Relaxed structures: Pna21 ZnGeN2(100) on P21/c HfO2(10-1)

1 cell of ZnGeN2(100) on 1 of HfO2(10-1), with [001] along [010]; the film is strained by +4.4% and −0.2% in the plane and −1.5% along its normal. The learned potential PET-MAD placed the film on the substrate, for up to three pairs of terminations. DFT then relaxed up to 6 Å on each side of the interface, with the rest of the substrate held and the rest of the film rigid, and the same atoms of each slab alone.

The strained slab of Pna21 ZnGeN2(100) alone (14 Ge, 28 N and 14 Zn atoms), relaxed in r2SCAN+rVV10:
56
Lattice="5.1704 0 0 0 6.7011 0 0 0 30.24" pbc="T T F"
N 3.133 6.197 6.605
N 3.304 3.027 6.871
Zn 5.011 6.275 6.858
Ge 5.051 2.976 7.031
Zn 2.594 1.196 7.399
N 0.742 4.528 7.381
Ge 2.624 4.686 7.42
N 0.565 1.367 7.582
N 3.111 4.694 9.284
Ge 5.151 1.232 9.402
Zn 5.149 4.616 9.395
N 3.303 1.137 9.461
N 0.726 6.378 10.089
Zn 2.594 2.921 10.179
Ge 2.6 6.263 10.16
N 0.543 2.806 10.253
Ge 5.165 2.919 12.037
N 3.125 6.157 11.95
Zn 5.17 6.269 12.009
N 3.299 3.032 12.116
N 0.714 4.482 12.769
Ge 2.58 4.595 12.849
Zn 2.583 1.246 12.875
N 0.54 1.357 12.936
N 3.125 4.707 14.629
Ge 5.164 1.244 14.715
Zn 5.17 4.595 14.688
N 3.299 1.131 14.793
N 0.714 6.383 15.448
Ge 2.58 6.269 15.526
N 0.54 2.806 15.613
Zn 2.584 2.917 15.554
N 3.125 6.157 17.306
Ge 5.165 2.919 17.393
Zn 5.17 6.269 17.365
N 3.299 3.032 17.472
N 0.714 4.482 18.125
Zn 2.583 1.246 18.232
Ge 2.58 4.595 18.205
N 0.54 1.357 18.293
N 3.127 4.707 19.992
Ge 0.018 1.251 20.081
Zn 0.006 4.59 20.056
N 3.313 1.141 20.152
Zn 2.564 2.897 20.844
Ge 2.568 6.288 20.834
N 0.717 6.376 20.788
N 0.525 2.822 20.963
N 3.148 6.151 22.665
Ge 0.04 2.829 22.821
Zn 0.007 6.32 22.835
N 3.331 2.987 22.886
Ge 2.467 4.54 23.197
Zn 2.415 1.245 23.391
N 0.724 4.482 23.392
N 0.544 1.319 23.636
